Relaxed crystal structures

SrRu3O9 (P21/m), relaxed in r2SCAN:
{"group": "P2_1/m", "cell": {"a": 5.444, "b": 7.406, "c": 7.882, "beta": 94}, "sites": [["Sr", "2e", 0.0367, 0.25, 0.4384], ["Ru", "2a", 0, 0, 0], ["Ru", "4f", 0.4672, 0.0019, 0.6951], ["O", "2e", 0.0685, 0.25, 0.99], ["O", "2e", 0.3815, 0.25, 0.6828], ["O", "2e", 0.4478, 0.25, 0.301], ["O", "4f", 0.1646, 0.5472, 0.7913], ["O", "4f", 0.2829, 0.5361, 0.4736], ["O", "4f", 0.3012, 0.5372, 0.1244]]}

Ca3Ru2O7 (Cmc21), relaxed in r2SCAN+U:
{"group": "Cmc2_1", "cell": {"a": 19.114, "b": 5.384, "c": 5.705}, "sites": [["Ca", "4a", 0, 0.2326, 0], ["Ca", "8b", 0.1865, 0.25, 0.128], ["Ru", "8b", 0.0996, 0.2502, 0.5646], ["O", "4a", 0, 0.3395, 0.5911], ["O", "8b", 0.0806, 0.0598, 0.2596], ["O", "8b", 0.1171, 0.4407, 0.867], ["O", "8b", 0.198, 0.1723, 0.538]]}

GaRuO4 (P2/c), relaxed in r2SCAN:
{"group": "P2/c", "cell": {"a": 4.426, "b": 5.549, "c": 4.971, "beta": 91.21}, "sites": [["Ga", "2f", 0.5, 0.6531, 0.25], ["Ru", "2e", 0, 0.1562, 0.25], ["O", "4g", 0.2332, 0.1139, 0.9252], ["O", "4g", 0.2646, 0.3831, 0.4141]]}
